Relaxed point defects in Sr9O12NaTl5 (P31m)

Each is one defect in a periodic cell, named by the atoms that it adds and removes. Nearby atoms may have rearranged, and its site needn't be the most stable one. Unless it was free, the lattice is the bulk crystal's, which may come from another functional.

O in place of one Sr atom (Na3O37Sr26Tl15, charge -4), relaxed in r2SCAN+rVV10:
81
Lattice="9.3847 5.4183 0 0 10.8365 0 0 0 14.8888" pbc="T T T"
Sr 5.217 5.466 0.036
Sr 2.082 10.851 0.036
Sr 5.198 12.669 0.014
Sr 2.084 7.305 0.091
Sr 5.177 9.076 0.067
O 3.12 1.85 1.544
O 6.25 3.653 1.523
O 9.369 5.454 1.532
O 6.247 7.249 1.549
O 9.379 9.061 1.524
O 6.244 10.89 1.548
O 3.135 5.454 1.559
O 3.117 9.075 1.612
O 9.363 12.697 1.555
Sr 1.036 1.847 3.005
Sr 4.162 3.643 3.02
Sr 1.025 5.456 3.009
Sr 7.292 5.456 3.005
Sr 1.025 9.069 3.04
Sr 7.294 9.068 2.995
Sr 4.159 10.886 3.037
Sr 7.29 12.685 3.009
Sr 4.171 7.264 3.056
O 2.077 3.663 4.435
O 5.194 5.46 4.439
O 2.079 7.243 4.448
O 8.332 7.266 4.389
O 5.227 9.089 4.433
O 2.072 10.881 4.408
O 8.316 10.869 4.414
O 5.203 12.656 4.43
O 8.335 14.484 4.398
Na 9.369 5.456 5.638
Na 3.119 5.45 5.673
Na 6.26 10.878 5.65
Tl 3.096 1.831 5.923
Tl 6.254 3.64 5.925
Tl 6.274 7.269 5.909
Tl 3.119 9.091 5.912
Tl 9.359 9.061 5.897
Tl 9.36 12.685 5.911
O 0.027 0.017 7.801
Tl 0.911 1.89 8.823
Tl 7.277 5.388 8.769
Tl 1 9.017 8.808
Tl 7.299 12.726 9.025
Tl 4.18 3.72 9.062
Tl 7.353 9.061 9.061
Tl 4.134 10.889 9.067
Tl 1.092 5.343 9.166
Tl 4.109 7.133 9.171
O 8.167 7.132 10.297
O 8.265 10.999 10.405
O 2.37 3.779 10.527
O 5.187 9.067 10.547
O 2.148 10.875 10.509
O 5.188 12.673 10.565
O 8.337 14.422 10.564
O 5.089 5.517 10.748
O 2.16 7.152 10.716
Sr 0 0.114 11.797
Sr 3.023 1.901 11.915
Sr 6.24 3.675 11.896
Sr 0.026 7.182 11.929
Sr 6.298 7.305 11.926
Sr 3.102 9.057 11.948
Sr 6.303 10.833 11.946
Sr 3.066 5.428 12.103
O 7.31 5.463 13.424
O 1.03 9.078 13.446
O 1.1 1.695 13.538
O 4.183 3.621 13.524
O 4.173 7.296 13.542
O 4.164 10.872 13.463
O 7.288 12.681 13.451
O 7.126 9.077 13.572
O 1.083 5.602 13.66
Sr 8.363 7.3 14.809
Sr 8.348 10.838 14.848
Sr 2.023 3.637 14.858
Sr 8.349 14.498 14.882

O in place of one Sr atom (Na3O37Sr26Tl15, charge -3, atomic moments summing to 0.8 μB), relaxed in r2SCAN+rVV10:
81
Lattice="9.3847 5.4183 0 0 10.8365 0 0 0 14.8888" pbc="T T T"
Sr 5.197 5.457 0.03
Sr 5.197 12.66 0.022
Sr 8.34 14.483 0.013
Sr 2.082 7.28 0.08
Sr 5.171 9.055 0.061
Sr 2.083 10.839 0.057
O 3.121 1.839 1.545
O 6.245 3.64 1.52
O 9.366 5.44 1.535
O 6.243 7.238 1.541
O 9.375 9.054 1.523
O 6.24 10.88 1.538
O 3.126 5.441 1.553
O 3.11 9.063 1.607
O 9.358 12.686 1.55
Sr 1.029 1.838 3.008
Sr 4.156 3.636 3.025
Sr 1.018 5.447 3.016
Sr 7.29 5.449 3.013
Sr 4.165 7.255 3.047
Sr 7.288 9.063 2.998
Sr 4.161 10.876 3.043
Sr 7.288 12.672 3.013
Sr 1.02 9.061 3.055
O 2.068 3.648 4.441
O 5.191 5.456 4.442
O 8.326 7.267 4.404
O 5.219 9.074 4.445
O 2.076 10.877 4.428
O 8.317 10.86 4.437
O 5.199 12.656 4.447
O 8.329 14.473 4.428
O 2.073 7.238 4.457
Na 3.114 5.444 5.666
Na 9.383 5.488 5.68
Na 6.249 10.87 5.652
Tl 3.07 1.824 5.938
Tl 6.239 3.637 5.912
Tl 6.264 7.262 5.903
Tl 9.366 9.027 5.913
Tl 3.116 9.078 5.913
Tl 9.357 12.668 5.905
O 0.211 0.342 7.851
Tl 7.376 5.44 8.791
Tl 1.008 9.134 8.855
Tl 4.247 3.713 9.027
Tl 7.341 9.087 9.043
Tl 7.287 12.762 8.998
Tl 0.962 1.98 9.146
Tl 1.035 5.464 9.083
Tl 4.124 7.153 9.128
Tl 4.162 10.903 9.051
O 8.226 7.157 10.327
O 2.264 3.649 10.418
O 8.274 11.031 10.354
O 5.189 9.053 10.531
O 2.111 10.904 10.497
O 8.351 14.458 10.54
O 2.128 7.152 10.65
O 5.191 12.675 10.555
O 5.079 5.475 10.686
Sr 6.249 3.663 11.905
Sr 9.381 5.513 11.89
Sr 0.013 7.188 11.936
Sr 6.285 7.285 11.929
Sr 3.101 9.035 11.942
Sr 6.319 10.816 11.94
Sr 3.064 1.853 11.966
Sr 3.023 5.383 12.031
O 7.3 5.454 13.421
O 1.027 9.072 13.434
O 4.162 10.856 13.437
O 7.285 12.669 13.438
O 1.112 1.68 13.546
O 4.169 3.616 13.482
O 4.152 7.263 13.484
O 1.087 5.589 13.617
O 7.113 9.059 13.552
Sr 8.357 7.297 14.823
Sr 8.348 10.82 14.844
Sr 2.019 3.63 14.862

O in place of one Tl atom (Na3O37Sr27Tl14, charge +1), loosely relaxed in r2SCAN+rVV10:
81
Lattice="9.3847 5.4183 0 0 10.8365 0 0 0 14.8888" pbc="T T T"
Sr 2.092 3.641 0.002
Sr 5.21 5.453 0.029
Sr 8.359 7.277 0.031
Sr 2.087 10.892 -0.001
O 0.033 0.035 1.512
O 3.141 1.824 1.524
O 6.264 3.638 1.492
O 3.118 5.446 1.509
O 0.005 7.24 1.507
O 6.272 7.281 1.509
O 3.136 9.077 1.509
O 6.247 10.859 1.513
O 0.017 3.638 1.565
Sr 4.204 7.215 2.942
Sr 1.067 1.838 3.011
Sr 4.182 3.65 3.031
Sr 7.318 5.448 3.009
Sr 1.016 9.032 2.954
Sr 7.308 9.055 3.048
Sr 4.191 10.876 2.986
Sr 7.299 12.663 3.001
Sr 1.068 5.44 3.055
O 5.242 5.456 4.42
O 8.417 7.232 4.411
O 2.138 7.29 4.43
O 8.342 10.862 4.438
O 5.217 12.664 4.435
O 8.343 14.466 4.416
O 2.123 3.58 4.487
O 5.122 9.06 4.56
O 2.173 10.596 4.688
Tl 3.145 8.892 5.672
Na 6.287 10.889 5.663
Na 9.362 16.228 5.677
Na 3.201 5.545 5.779
Tl 0.03 3.591 5.906
Tl 6.28 3.653 5.878
Tl 9.319 12.659 5.918
Tl 6.277 7.153 5.951
Tl 3.232 12.682 5.958
O 3.557 7.419 7.195
Tl 4.173 3.599 8.944
Tl 1.049 5.465 8.896
Tl 1.138 9.253 8.949
Tl 1.101 1.816 9.002
Tl 7.378 5.491 8.954
Tl 7.32 9.092 8.958
Tl 7.226 12.726 8.961
Tl 4.185 7.409 9.223
O 5.143 5.651 10.314
O 2.182 7.351 10.366
O 5.203 8.922 10.424
O 8.325 14.513 10.448
O 2.083 3.648 10.462
O 8.308 7.305 10.472
O 1.942 10.887 10.54
O 8.353 10.888 10.462
O 5.265 12.889 10.468
Sr 3.145 1.836 11.822
Sr 0.009 7.294 11.847
Sr 6.207 10.912 11.783
Sr 0.002 3.667 11.897
Sr 6.261 3.71 11.906
Sr 3.111 5.46 11.912
Sr 9.35 5.484 11.935
Sr 3.116 9.15 11.904
Sr 6.275 7.291 11.964
O 7.299 12.699 13.328
O 1.043 1.863 13.406
O 4.17 3.684 13.377
O 1.047 5.479 13.375
O 7.276 5.484 13.434
O 4.16 7.267 13.391
O 1.044 9.07 13.388
O 7.289 9.104 13.376
O 4.188 10.895 13.362
Sr 2.085 7.267 14.887
Sr 5.221 9.088 14.881
Sr 8.333 10.881 14.878
Sr 5.221 12.692 14.867
Sr 8.342 14.489 14.886

O in place of one Tl atom (Na3O37Sr27Tl14, charge +3, atomic moments summing to 1.6 μB), loosely relaxed in r2SCAN+rVV10:
81
Lattice="9.3847 5.4183 0 0 10.8365 0 0 0 14.8888" pbc="T T T"
Sr 2.091 7.234 0.008
Sr 8.351 7.254 0.018
Sr 5.25 9.043 0.029
Sr 8.357 10.839 0.025
O 6.271 3.657 1.474
O 3.128 5.445 1.519
O 9.372 5.451 1.529
O 0.002 7.245 1.513
O 9.378 9.037 1.54
O 3.134 9.058 1.527
O 3.176 12.656 1.497
O 6.264 7.241 1.58
O 6.271 10.828 1.55
Sr 1.11 1.846 2.944
Sr 7.258 12.678 2.942
Sr 4.213 3.665 2.95
Sr 7.273 5.391 2.95
Sr 4.12 7.251 2.997
Sr 1.034 9.065 2.976
Sr 4.202 10.833 3.01
Sr 1.01 5.365 3.067
Sr 7.349 9.025 3.207
O 2.257 3.577 4.394
O 1.972 7.242 4.519
O 2.086 10.917 4.476
O 8.262 11.067 4.453
O 5.139 12.673 4.51
O 8.362 14.462 4.487
O 5.115 5.535 4.605
O 5.165 9.011 4.619
O 8.824 7.664 4.792
O 7.599 6.907 4.869
Tl 3.05 1.926 5.69
Na 2.946 5.361 5.695
Na 9.347 5.549 5.714
Na 6.262 10.915 5.726
Tl 9.289 12.633 5.698
Tl 6.244 3.668 5.928
Tl 5.657 7.262 6.045
Tl 2.933 9.159 5.952
Tl 1.107 1.823 8.899
Tl 4.197 3.599 8.917
Tl 1.076 5.389 8.855
Tl 7.393 5.417 8.917
Tl 7.415 9.013 8.855
Tl 1.086 9.052 8.915
Tl 4.209 10.864 8.906
Tl 7.362 12.656 8.928
Tl 4.299 7.211 9.019
O 2.254 7.24 10.278
O 5.234 8.962 10.327
O 2.096 3.609 10.389
O 5.244 5.48 10.361
O 8.388 7.269 10.389
O 2.147 10.849 10.379
O 8.413 10.83 10.374
O 5.244 12.682 10.394
O 8.361 14.445 10.418
Sr 0.038 0.022 11.879
Sr 0.034 3.622 11.894
Sr 6.28 3.63 11.871
Sr 3.155 5.411 11.887
Sr 0.043 7.225 11.863
Sr 6.314 7.241 11.904
Sr 3.174 9.051 11.897
Sr 6.294 10.838 11.859
Sr 3.156 12.656 11.877
O 1.075 9.039 13.333
O 4.213 10.848 13.349
O 7.335 12.645 13.32
O 1.069 1.816 13.375
O 4.194 3.631 13.359
O 1.077 5.44 13.352
O 7.327 5.435 13.355
O 4.195 7.236 13.352
O 7.315 9.054 13.362
Sr 2.101 3.636 14.881
Sr 5.226 5.451 14.864
Sr 2.114 10.849 14.871
Sr 5.239 12.648 14.858
Sr 8.369 14.46 14.85

O in place of one Tl atom (Na3O37Sr27Tl14, charge -1), loosely relaxed in r2SCAN+rVV10:
81
Lattice="9.3847 5.4183 0 0 10.8365 0 0 0 14.8888" pbc="T T T"
Sr 5.186 5.429 0.015
Sr 8.35 7.246 0.012
O 6.247 10.849 1.445
O 0.005 0.006 1.464
O 3.129 1.814 1.452
O -0.001 3.632 1.473
O 6.244 3.608 1.464
O 3.112 5.429 1.472
O 0.001 7.229 1.464
O 6.248 7.248 1.468
O 3.123 9.044 1.451
Sr 1.053 1.817 2.97
Sr 4.165 3.613 2.973
Sr 1.039 5.433 2.974
Sr 7.289 5.427 2.966
Sr 4.166 7.249 2.966
Sr 1.048 9.038 2.973
Sr 7.295 9.051 2.967
Sr 4.162 10.848 2.957
Sr 7.3 12.65 2.965
O 2.095 3.611 4.411
O 5.2 5.433 4.374
O 2.1 7.245 4.411
O 8.34 7.228 4.374
O 5.217 9.053 4.378
O 2.078 10.844 4.38
O 8.331 10.85 4.39
O 5.219 12.645 4.376
O 8.341 14.469 4.378
Na 3.13 5.423 5.595
Na 9.383 5.433 5.594
Na 6.25 10.854 5.594
Tl 0.003 3.62 5.837
Tl 6.252 3.627 5.842
Tl 6.252 7.238 5.831
Tl 3.15 9.072 5.873
Tl 3.157 12.624 5.874
Tl 9.382 12.669 5.86
Tl 1.033 5.431 8.943
Tl 4.141 7.2 8.899
Tl 7.337 9.022 8.903
Tl 7.155 12.653 8.947
Tl 1.065 1.74 8.981
Tl 4.196 3.591 8.963
Tl 7.286 5.43 8.994
Tl 1.071 9.15 8.962
O 4.673 9.949 9.963
O 2.082 7.251 10.431
O 8.363 10.831 10.425
O 2.065 3.613 10.453
O 5.244 5.447 10.472
O 8.307 7.253 10.474
O 1.83 10.891 10.518
O 5.258 12.9 10.461
O 8.298 14.45 10.455
O 5.354 8.76 10.565
Sr 6.192 10.871 11.743
Sr 3.123 9.111 11.754
Sr 3.147 12.6 11.755
Sr 9.377 12.663 11.849
Sr 6.257 3.653 11.931
Sr 3.13 5.43 11.867
Sr 9.319 5.428 11.929
Sr 9.376 9.034 11.88
Sr 6.29 7.17 11.986
O 4.17 10.846 13.333
O 1.031 1.82 13.379
O 4.152 3.632 13.378
O 1.039 5.435 13.355
O 4.161 7.226 13.372
O 1.028 9.04 13.366
O 7.297 9.043 13.376
O 7.295 12.648 13.352
O 7.281 5.433 13.469
Sr 2.082 3.613 14.844
Sr 2.087 7.245 14.836
Sr 5.199 9.052 14.83
Sr 8.323 10.849 14.836
Sr 2.088 10.851 14.837
Sr 5.201 12.641 14.829
Sr 8.341 14.449 14.886

O in place of one Tl atom (Na3O37Sr27Tl14, charge -3), relaxed in r2SCAN+rVV10:
81
Lattice="9.3847 5.4183 0 0 10.8365 0 0 0 14.8888" pbc="T T T"
Sr 2.088 3.614 0.013
Sr 5.198 5.419 0.028
Sr 8.338 7.223 0.045
Sr 5.21 9.038 0.005
Sr 2.094 10.832 0.035
Sr 5.209 12.64 0.002
Sr 8.343 14.451 0.018
O 9.362 9.015 1.436
O 9.364 12.677 1.433
O 0.003 0.003 1.497
O 6.251 3.62 1.48
O 3.136 5.434 1.459
O 6.245 7.226 1.493
O 3.138 9.045 1.501
O 6.261 10.843 1.471
O 3.138 12.636 1.49
Sr 0.991 5.44 2.907
Sr 4.136 3.615 3.034
Sr 7.292 5.427 3.007
Sr 7.314 9.029 2.989
Sr 7.321 12.666 2.987
Sr 1.087 1.814 3.054
Sr 4.135 7.255 3.062
Sr 1.091 9.05 3.072
Sr 4.185 10.849 3.08
O 1.992 3.737 4.266
O 1.995 7.134 4.314
O 5.284 12.698 4.339
O 5.203 5.426 4.404
O 8.36 7.214 4.395
O 5.285 9.015 4.385
O 8.337 10.844 4.351
O 2.117 10.863 4.447
O 8.358 14.488 4.405
Na 3.058 5.422 5.564
Na 6.305 10.83 5.576
Na 0.068 10.857 5.638
Tl 0.104 3.654 5.803
Tl 0.097 7.222 5.836
Tl 6.279 14.443 5.843
Tl 6.282 7.254 5.861
Tl 3.353 12.612 6.135
Tl 3.403 9.273 6.258
O 4.762 11.008 7.165
Tl 6.367 12.134 8.454
Tl 1.076 1.686 9.049
Tl 4.119 3.641 9.032
Tl 0.91 5.422 8.994
Tl 4.217 7.3 9.013
Tl 7.288 8.932 9.026
Tl 7.337 5.316 9.055
Tl 0.973 9.089 9.052
O 2.081 3.581 10.508
O 5.23 5.402 10.535
O 2.051 7.258 10.502
O 5.273 8.88 10.545
O 8.401 10.722 10.538
O 5.153 12.753 10.5
O 8.338 7.2 10.564
O 1.936 10.85 10.59
O 8.363 14.559 10.594
Sr 3.132 9.073 11.827
Sr 6.229 10.831 11.772
Sr 9.332 12.655 11.84
Sr 0.011 3.576 11.929
Sr 3.11 5.427 11.898
Sr 3.129 12.606 11.866
Sr 6.262 14.43 11.894
Sr 9.362 5.428 11.999
Sr 6.265 7.185 11.958
O 4.154 3.617 13.408
O 1.042 5.423 13.396
O 4.151 7.227 13.403
O 1.049 9.025 13.424
O 7.293 9.03 13.409
O 4.179 10.832 13.386
O 7.282 12.624 13.379
O 1.054 1.809 13.469
O 7.278 5.411 13.478
Sr 2.077 7.24 14.878
Sr 8.324 10.84 14.854

O in place of one Tl atom (Na3O37Sr27Tl14, charge +4, atomic moments summing to 0.8 μB), relaxed in r2SCAN+rVV10:
81
Lattice="9.3847 5.4183 0 0 10.8365 0 0 0 14.8888" pbc="T T T"
Sr 2.092 7.227 0.005
Sr 8.35 7.252 0.012
Sr 5.252 9.046 0.022
Sr 8.354 10.836 0.019
O 6.261 3.651 1.49
O 3.116 5.433 1.543
O 9.378 5.448 1.546
O 9.383 9.044 1.548
O 3.124 9.056 1.542
O 3.17 12.659 1.527
O 9.376 12.664 1.531
O 6.26 7.242 1.571
O 6.267 10.837 1.567
Sr 1.086 1.848 2.927
Sr 7.265 5.397 2.948
Sr 4.209 3.669 2.958
Sr 4.129 7.241 3.001
Sr 1.024 9.052 2.989
Sr 4.201 10.814 3.002
Sr 7.256 12.683 2.951
Sr 1 5.376 3.085
Sr 7.342 9.02 3.208
O 2.262 3.558 4.481
O 1.97 7.241 4.54
O 8.247 11.076 4.463
O 8.358 14.464 4.496
O 5.117 5.527 4.616
O 5.156 9.002 4.629
O 2.083 10.964 4.563
O 5.038 12.635 4.641
O 8.829 7.67 4.798
O 7.607 6.911 4.866
Tl 3.01 1.887 5.643
Na 2.952 5.376 5.732
Na 9.317 5.545 5.743
Tl 9.28 12.635 5.71
Na 6.279 10.879 5.765
Tl 6.261 3.699 5.948
Tl 2.943 9.108 5.975
Tl 5.673 7.257 6.051
Tl 1.072 5.399 8.838
Tl 7.438 9.033 8.819
Tl 1.153 1.817 8.908
Tl 4.207 3.599 8.898
Tl 7.4 5.411 8.895
Tl 1.089 9.06 8.903
Tl 4.235 10.873 8.893
Tl 7.363 12.655 8.925
Tl 4.298 7.223 9.004
O 2.257 7.25 10.246
O 5.24 5.469 10.325
O 8.46 7.265 10.317
O 5.236 8.977 10.3
O 2.145 10.874 10.344
O 2.098 3.583 10.351
O 8.421 10.835 10.358
O 5.242 12.693 10.378
O 8.369 14.449 10.389
Sr 0.037 3.629 11.88
Sr 3.155 5.422 11.874
Sr 0.038 7.229 11.859
Sr 6.317 7.242 11.873
Sr 3.173 9.048 11.882
Sr 6.304 10.845 11.855
Sr 0.043 10.851 11.878
Sr 3.161 12.655 11.88
Sr 6.293 14.465 11.863
O 4.197 3.636 13.342
O 1.08 5.44 13.342
O 7.323 5.446 13.34
O 4.206 7.24 13.333
O 1.082 9.039 13.333
O 7.316 9.042 13.343
O 4.21 10.844 13.34
O 7.335 12.651 13.326
O 1.068 1.82 13.367
Sr 8.367 14.468 14.845
Sr 2.107 3.64 14.873
Sr 5.22 5.449 14.86
Sr 2.112 10.852 14.87
Sr 5.231 12.649 14.86

O in place of one Tl atom (Na3O37Sr27Tl14, charge +2, atomic moments summing to 0.8 μB), loosely relaxed in r2SCAN+rVV10:
81
Lattice="9.3847 5.4183 0 0 10.8365 0 0 0 14.8888" pbc="T T T"
Sr 2.084 7.23 0.019
Sr 8.349 7.25 0.012
Sr 5.248 9.042 0.03
Sr 8.358 10.836 0.035
O 6.277 3.641 1.446
O 0.006 3.613 1.534
O 3.13 5.438 1.508
O 9.383 5.445 1.528
O 0.002 7.243 1.52
O 3.137 9.046 1.517
O 6.28 10.833 1.541
O 3.175 12.656 1.481
O 6.272 7.235 1.555
Sr 1.138 1.835 2.919
Sr 4.231 3.662 2.936
Sr 7.268 5.371 2.932
Sr 7.266 12.68 2.949
Sr 4.15 7.241 3.01
Sr 1.052 9.05 2.99
Sr 4.212 10.824 3
Sr 1.021 5.358 3.079
Sr 7.365 9.031 3.196
O 2.283 3.581 4.39
O 5.174 5.479 4.5
O 2.001 7.222 4.51
O 5.178 9.036 4.531
O 2.101 10.911 4.464
O 8.273 11.069 4.458
O 5.151 12.664 4.485
O 8.38 14.466 4.47
O 7.756 6.946 4.757
O 8.955 7.743 4.778
Na 0.001 0.137 5.696
Tl 3.071 1.917 5.678
Na 3.031 5.365 5.675
Na 6.262 10.897 5.707
Tl 9.311 12.636 5.71
Tl 6.255 3.679 5.921
Tl 3.019 9.121 5.947
Tl 5.812 7.247 6.024
Tl 1.064 1.825 8.909
Tl 4.183 3.618 8.933
Tl 1.044 5.416 8.902
Tl 7.327 5.429 8.937
Tl 1.033 9.039 8.932
Tl 7.353 9.031 8.89
Tl 4.188 10.86 8.92
Tl 7.321 12.651 8.95
Tl 4.18 7.23 9
O 2.082 3.611 10.403
O 5.238 5.445 10.403
O 2.096 7.248 10.393
O 8.362 7.267 10.408
O 5.221 9.011 10.38
O 8.398 10.844 10.411
O 2.124 10.85 10.39
O 5.223 12.688 10.418
O 8.339 14.442 10.429
Sr 0.015 0.02 11.87
Sr 3.141 1.819 11.874
Sr 0.016 3.623 11.892
Sr 6.273 3.628 11.88
Sr 3.137 5.425 11.879
Sr 0.011 7.229 11.892
Sr 6.281 7.243 11.887
Sr 3.151 9.043 11.89
Sr 6.28 10.844 11.869
O 1.061 1.81 13.374
O 4.181 3.629 13.36
O 1.066 5.431 13.37
O 7.318 5.439 13.361
O 4.18 7.24 13.361
O 1.068 9.053 13.351
O 7.307 9.051 13.369
O 4.192 10.843 13.354
O 7.312 12.646 13.363
Sr 2.101 3.638 14.874
Sr 5.218 5.451 14.856
Sr 2.11 10.843 14.875
Sr 5.227 12.639 14.858
Sr 8.375 14.461 14.853

O in place of one Tl atom (Na3O37Sr27Tl14, charge -2, atomic moments summing to 0.8 μB), loosely relaxed in r2SCAN+rVV10:
81
Lattice="9.3847 5.4183 0 0 10.8365 0 0 0 14.8888" pbc="T T T"
Sr 2.095 3.603 0.005
Sr 5.208 5.417 0.018
Sr 8.35 7.221 0.039
Sr 2.1 10.83 0.016
Sr 8.355 14.439 0.024
O -0.001 3.594 1.48
O 3.132 5.421 1.481
O 0.004 7.231 1.485
O 6.251 7.226 1.498
O 3.137 9.044 1.513
O 0.024 10.833 1.518
O 6.266 10.836 1.485
O 3.139 12.633 1.496
O 6.264 14.452 1.49
Sr 1.075 1.81 3.03
Sr 4.176 3.625 2.99
Sr 1.02 5.409 2.967
Sr 7.306 5.429 3.004
Sr 7.309 9.024 3.003
Sr 4.196 10.835 3.019
Sr 7.328 12.653 3
Sr 4.145 7.245 3.055
Sr 1.088 9.027 3.074
O 5.243 12.689 4.337
O 2.089 3.649 4.405
O 5.221 5.424 4.412
O 2.014 7.13 4.353
O 8.366 7.215 4.411
O 5.261 9.03 4.405
O 8.334 10.828 4.392
O 8.361 14.484 4.416
O 2.141 10.898 4.503
Na 3.113 5.447 5.619
Na 6.237 10.853 5.615
Na 0.034 10.85 5.661
Tl 0.013 3.628 5.872
Tl 6.287 3.634 5.857
Tl 0.076 7.214 5.866
Tl 6.268 7.247 5.873
Tl 3.297 12.634 5.859
Tl 3.335 9.245 6.181
O 4.509 11.198 7.068
Tl 6.333 12.158 8.501
Tl 1.118 1.673 9.017
Tl 4.087 3.669 9.003
Tl 7.341 5.316 9.039
Tl 0.922 5.429 8.993
Tl 4.215 7.297 9.008
Tl 7.299 8.944 9.037
Tl 0.984 9.092 9.038
O 2.088 3.581 10.5
O 5.23 5.397 10.514
O 8.342 7.214 10.522
O 2.05 7.26 10.491
O 5.287 8.883 10.536
O 8.399 10.724 10.524
O 5.166 12.764 10.477
O 1.938 10.851 10.579
O 8.366 14.556 10.575
Sr 3.138 9.068 11.823
Sr 6.245 10.825 11.788
Sr 9.336 12.652 11.846
Sr 0.016 3.578 11.93
Sr 3.115 5.436 11.896
Sr 3.137 12.604 11.856
Sr 6.273 14.436 11.89
Sr 9.362 5.434 11.988
Sr 6.272 7.18 11.95
O 4.164 3.614 13.402
O 1.05 5.419 13.405
O 4.164 7.223 13.405
O 1.05 9.025 13.423
O 7.297 9.025 13.412
O 4.189 10.833 13.376
O 7.289 12.624 13.386
O 1.059 1.808 13.458
O 7.289 5.407 13.481
Sr 2.085 7.237 14.883
Sr 5.213 9.034 14.884
Sr 8.335 10.835 14.865
Sr 5.219 12.635 14.884

Na in place of one O atom (Na4O35Sr27Tl15, charge +1), loosely relaxed in r2SCAN+rVV10:
81
Lattice="9.3847 5.4183 0 0 10.8365 0 0 0 14.8888" pbc="T T T"
Sr 2.075 3.601 0.032
Sr 2.084 7.22 0.041
Sr 8.355 7.229 0.043
Sr 5.204 9.037 0.034
Sr 2.093 10.843 0.035
Sr 8.335 10.842 0.047
Sr 5.218 12.628 0.026
Sr 8.342 14.427 0.053
O 0.005 3.605 1.517
O 6.247 3.621 1.463
O 3.136 5.411 1.463
O 0.015 7.23 1.527
O 6.257 7.221 1.459
O 3.115 9.046 1.528
O 0.022 10.83 1.518
O 6.221 10.83 1.51
O 3.128 12.63 1.522
Sr 4.191 3.637 2.949
Sr 4.189 7.204 2.949
Sr 1.049 1.806 3.042
Sr 1.048 5.416 3.016
Sr 7.286 5.423 2.956
Sr 7.291 9.034 3.013
Sr 7.288 12.642 3.001
Sr 1.045 9.034 3.063
Sr 4.136 10.838 3.056
O 2.146 3.629 4.402
O 5.232 5.423 4.41
O 2.132 7.198 4.41
O 8.318 7.231 4.4
O 5.201 8.999 4.398
O 8.325 10.845 4.421
O 5.202 12.678 4.403
O 8.303 14.446 4.399
O 2.034 10.841 4.677
Na 9.133 5.42 5.534
Na 3.165 5.418 5.615
Na 6.228 10.833 5.655
Tl 3.283 2.062 5.816
Tl 3.269 8.783 5.823
Tl 0.007 3.635 5.869
Tl 6.281 3.652 5.874
Tl 6.288 7.205 5.87
Tl 9.363 12.636 5.884
Na 1.98 10.865 7.224
Tl 7.378 9.205 8.8
Tl 4.161 3.589 8.981
Tl 1.066 5.407 8.978
Tl 7.313 5.423 9.042
Tl 4.224 7.225 9.009
Tl 0.941 8.825 9.045
Tl 4.408 10.754 8.982
Tl 7.279 12.667 8.961
Tl 0.786 1.963 9.073
O 2.025 3.603 10.499
O 5.244 5.412 10.521
O 2.059 7.261 10.525
O 5.187 8.996 10.541
O 8.378 10.863 10.458
O 5.224 12.64 10.483
O 8.354 7.151 10.644
O 8.396 14.439 10.554
Sr 3.161 1.868 11.943
Sr 3.113 5.413 11.907
Sr 6.272 7.234 11.923
Sr 6.274 10.821 11.915
Sr 6.273 14.436 11.92
Sr 9.322 5.397 12.025
Sr 3.164 8.968 11.986
Sr 9.354 9.04 11.952
Sr 9.379 12.617 11.968
O 1.072 1.785 13.374
O 4.16 3.598 13.368
O 1.045 5.409 13.432
O 7.319 5.4 13.42
O 4.15 7.227 13.387
O 1.064 9.037 13.406
O 7.292 9.043 13.44
O 4.148 10.846 13.352
O 7.294 12.627 13.416
Sr 5.214 5.423 14.87

Na in place of one O atom (Na4O35Sr27Tl15, charge +3), loosely relaxed in r2SCAN+rVV10:
81
Lattice="9.3847 5.4183 0 0 10.8365 0 0 0 14.8888" pbc="T T T"
Sr 2.074 10.833 0.044
Sr 2.072 3.622 0.065
Sr 2.073 7.218 0.064
Sr 8.345 7.236 0.058
Sr 5.228 9.04 0.06
Sr 8.342 10.833 0.075
Sr 5.225 12.63 0.062
Sr 8.351 14.44 0.063
O 0.01 3.604 1.532
O 6.26 3.614 1.472
O 3.144 5.417 1.474
O 0.009 7.225 1.532
O 6.26 7.217 1.473
O 3.124 9.04 1.515
O 0.017 10.839 1.524
O 6.238 10.835 1.533
O 3.12 12.63 1.513
Sr 4.196 3.625 2.96
Sr 1.061 5.416 3.035
Sr 7.285 5.416 2.954
Sr 4.198 7.207 2.959
Sr 7.304 9.031 3.023
Sr 7.306 12.637 3.02
Sr 1.061 1.801 3.06
Sr 1.058 9.036 3.059
Sr 4.13 10.838 3.061
O 5.238 5.413 4.417
O 2.14 7.211 4.447
O 8.318 7.247 4.424
O 5.214 9.003 4.414
O 5.219 12.667 4.42
O 8.315 14.418 4.419
O 2.138 3.62 4.453
O 8.39 10.829 4.532
O 2.03 10.833 4.672
Na 9.093 5.414 5.497
Na 3.171 5.417 5.624
Na 6.267 10.833 5.635
Tl 3.317 2.049 5.839
Tl 3.314 8.781 5.841
Tl 0.013 3.576 5.903
Tl 6.287 3.643 5.869
Tl 6.278 7.186 5.866
Tl 0.016 7.254 5.897
Na 1.91 10.832 7.023
Tl 4.192 3.633 8.949
Tl 7.287 5.422 8.938
Tl 1.009 5.418 8.979
Tl 4.196 7.209 8.951
Tl 0.958 8.833 9.042
Tl 7.285 9.081 8.963
Tl 7.281 12.601 8.974
Tl 0.972 1.987 9.057
Tl 4.3 10.829 9.064
O 8.365 7.317 10.438
O 8.368 14.363 10.432
O 2.017 3.565 10.479
O 5.276 5.419 10.48
O 2.019 7.281 10.476
O 5.17 9.066 10.491
O 8.364 10.835 10.473
O 5.171 12.609 10.476
Sr 3.116 5.42 11.9
Sr 6.265 7.244 11.916
Sr 6.265 14.431 11.917
Sr 3.175 1.906 12.038
Sr 9.259 5.418 12.002
Sr 3.171 8.933 12.041
Sr 9.369 9.058 11.986
Sr 6.271 10.839 11.969
Sr 9.367 12.616 11.981
O 1.044 1.762 13.333
O 1.038 9.072 13.335
O 4.133 10.838 13.346
O 4.162 3.616 13.369
O 1.059 5.42 13.414
O 7.318 5.416 13.365
O 4.162 7.221 13.369
O 7.294 9.035 13.416
O 7.295 12.641 13.421
Sr 5.223 5.42 14.882
